Relaxed structures from a DFT study of K on Ta's site in Ta2O5 (C2/c)

They can include metastable forms and reference structures, such as a clean host or a free molecule. Learned potentials proposed many of the starting structures, and made any amorphous part.

A periodic cell (KO50Ta19, charge -3, net moment 1 μB), relaxed in DD-RSH-CAM:
70
Lattice="6.4114 -7.3006 0.0282 -7.7548 -2.4335 5.341 -5.068 -7.3006 -5.3974" pbc="T T T"
Ta -0.779 -13.442 -4.13
K -3.705 -6.071 -4.119
Ta -3.623 -10.932 -3.977
O -5.793 -7.141 -4.041
O -1.755 -10.093 -3.39
O -1.894 -14.913 -3.285
O 1.958 -11.611 -2.77
O -4.235 -9.443 -2.827
O -7.18 -9.944 -2.608
O -0.831 -7.563 -2.598
O -0.761 -12.413 -2.544
O -3.274 -11.787 -2.092
O 3.165 -9.336 -1.979
O -3.26 -6.995 -1.773
Ta -1.382 -10.949 -1.478
Ta -7.864 -8.485 -1.455
Ta -1.539 -6.084 -1.47
O -6.075 -12.583 -1.38
Ta -4.297 -13.256 -1.275
Ta -4.28 -8.504 -1.251
O -6.077 -7.859 -1.307
O 0.316 -5.463 -1.289
Ta 2.124 -10.899 -1.227
O 0.309 -10.188 -1.222
Ta 2.08 -6.039 -1.23
O -5.097 -14.97 -0.901
O -8.797 -11.931 -0.787
O -2.444 -9.396 -0.676
O 3.911 -6.951 -0.675
O -2.482 -4.518 -0.655
O -2.48 -14.267 -0.637
O 1.442 -2.748 -0.175
O -4.891 -10.018 -0.101
O 1.483 -7.573 -0.091
O -4.938 -5.112 -0.118
O -7.797 -14.393 0.091
O -1.517 -11.886 0.077
O -7.836 -9.476 0.072
O -1.418 -7.032 0.149
O -1.482 -2.214 0.059
O -10.184 -10.343 0.477
O -4.027 -12.602 0.646
O 2.379 -5.177 0.648
O -3.964 -7.654 0.699
O -3.939 -2.716 0.767
Ta -8.545 -10.964 1.195
Ta -2.095 -8.516 1.192
Ta -8.51 -6.084 1.242
O -6.714 -11.625 1.279
O -6.721 -6.72 1.318
Ta -2.132 -3.641 1.261
O -0.335 -9.186 1.416
Ta -4.935 -6.075 1.424
O -0.339 -4.276 1.363
Ta -4.981 -10.948 1.47
Ta 1.448 -8.495 1.48
O -3.127 -10.039 2.016
O -3.084 -5.205 1.986
O -9.321 -7.512 2.147
O 0.785 -6.945 2.549
O -5.558 -4.626 2.541
O -5.661 -9.483 2.553
O -8.521 -5.003 2.719
O -2.155 -7.553 2.755
O -4.627 -6.986 3.351
O -4.608 -2.104 3.359
Ta -2.776 -10.888 3.943
Ta -2.719 -6.118 3.945
O -0.977 -10.285 4.055
Ta -5.615 -3.645 4.12

A periodic cell (KO50Ta19, charge -4), relaxed in DD-RSH-CAM:
70
Lattice="6.4114 -7.3006 0.0282 -7.7548 -2.4335 5.341 -5.068 -7.3006 -5.3974" pbc="T T T"
Ta -0.782 -13.435 -4.144
O -5.801 -7.149 -4.093
K -3.696 -6.156 -4.006
Ta -3.636 -10.979 -3.939
O -1.735 -10.091 -3.405
O -1.865 -14.935 -3.298
O 1.981 -11.592 -2.772
O -4.231 -9.428 -2.83
O -7.183 -9.961 -2.603
O -0.823 -7.563 -2.597
O -0.741 -12.441 -2.541
O -3.239 -11.751 -2.103
O 3.163 -9.326 -1.973
O -3.242 -7.009 -1.725
Ta -1.438 -10.995 -1.488
Ta -7.86 -8.5 -1.461
Ta -1.527 -6.074 -1.451
O -6.099 -12.548 -1.443
O 0.28 -10.199 -1.25
O -6.074 -7.857 -1.321
Ta 2.089 -6.058 -1.253
O 0.321 -5.468 -1.286
Ta -4.385 -13.457 -1.249
Ta 2.083 -10.874 -1.223
Ta -4.28 -8.515 -1.247
O -8.792 -11.921 -0.806
O -5.184 -14.872 -0.693
O -2.446 -9.403 -0.661
O 3.916 -6.946 -0.695
O -2.477 -4.522 -0.658
O -2.482 -14.291 -0.64
O -4.898 -10.009 -0.101
O 1.499 -7.614 -0.147
O -4.935 -5.111 -0.118
O 1.47 -2.742 -0.136
O -7.842 -14.366 0.093
O -1.478 -11.896 0.092
O -7.815 -9.485 0.066
O -1.478 -2.212 0.056
O -1.406 -7.035 0.161
O -10.151 -10.335 0.468
O 2.373 -5.194 0.631
O -3.98 -12.553 0.656
O -3.963 -7.658 0.712
O -3.925 -2.718 0.764
Ta -8.533 -10.975 1.206
Ta -2.092 -8.525 1.195
Ta -8.535 -6.08 1.236
O -6.7 -11.629 1.269
O -6.734 -6.72 1.307
O -0.355 -4.264 1.337
Ta -2.164 -3.64 1.254
Ta -4.957 -10.976 1.449
O -0.333 -9.189 1.414
Ta -4.951 -6.087 1.421
Ta 1.432 -8.44 1.483
O -3.117 -10.049 2.01
O -3.094 -5.213 1.976
O -9.31 -7.518 2.152
O 0.834 -6.877 2.407
O -5.644 -9.481 2.531
O -5.559 -4.635 2.543
O -8.524 -5.017 2.728
O -2.16 -7.565 2.762
O -4.638 -6.989 3.335
O -4.623 -2.09 3.357
Ta -2.77 -10.893 3.945
Ta -2.704 -6.106 3.936
O -0.971 -10.296 4.044
Ta -5.608 -3.664 4.133

A periodic cell (KO50Ta19, charge +4), relaxed in DD-RSH-CAM:
70
Lattice="6.4114 -7.3006 0.0282 -7.7548 -2.4335 5.341 -5.068 -7.3006 -5.3974" pbc="T T T"
Ta -1.104 -13.343 -4.37
Ta -3.599 -10.669 -3.924
O -1.937 -14.829 -3.293
O -1.709 -10.146 -3.335
O -4.27 -9.308 -2.857
O 1.636 -11.89 -2.733
O 0.78 -12.925 -2.602
O -0.566 -12.468 -2.601
O -7.246 -9.981 -2.647
O -0.815 -7.611 -2.535
O -3.159 -11.807 -2.152
O 3.16 -9.505 -2.053
O -3.326 -6.976 -1.795
Ta -7.934 -8.589 -1.52
Ta -1.597 -6.151 -1.544
Ta -1.314 -10.843 -1.403
O -6.171 -7.824 -1.393
O -5.976 -12.776 -1.259
Ta 1.96 -6.043 -1.307
O 0.272 -5.42 -1.337
Ta -4.122 -13.045 -1.194
O 0.403 -10.229 -1.186
Ta -4.421 -8.403 -1.198
Ta 2.214 -10.92 -1.1
O -8.733 -11.946 -0.702
O -2.376 -9.423 -0.653
O -2.723 -14.349 -0.64
O 4.01 -7.054 -0.562
O -2.465 -4.524 -0.616
O 1.446 -2.837 -0.255
O -4.865 -10.036 -0.173
O -4.88 -5.16 -0.102
O -1.51 -12.022 -0.037
O 1.502 -7.49 -0.049
O -7.702 -14.527 0.104
O -7.871 -9.436 0.092
O -1.453 -2.25 0.086
O -1.46 -7.021 0.171
O -10.218 -10.395 0.506
O -4.008 -12.564 0.65
O 2.437 -5.146 0.642
O -3.936 -7.713 0.707
O -3.981 -2.776 0.659
K -11.554 -8.354 0.758
Ta -2.095 -8.551 1.067
Ta -8.501 -10.919 1.201
Ta -8.442 -6.194 1.235
Ta -1.961 -3.742 1.239
O -6.702 -11.635 1.273
O -0.328 -9.221 1.295
O -6.67 -6.798 1.345
Ta -4.991 -10.915 1.443
Ta 1.45 -8.607 1.407
Ta -4.9 -6.086 1.471
O -0.218 -4.308 1.486
O -3.13 -10.022 2.073
O -9.419 -7.525 2.122
O -2.957 -5.328 2.063
O -5.697 -9.501 2.536
O -5.469 -4.654 2.559
O 0.5 -7.136 2.718
O -8.426 -5.06 2.683
O -1.679 -7.666 2.928
O -4.664 -2.106 3.31
O -4.453 -7.083 3.362
O -0.432 -7.871 3.452
Ta -2.718 -11.023 3.859
Ta -2.742 -6.066 3.976
Ta -5.638 -3.682 4.147
O -7.399 -3 4.121
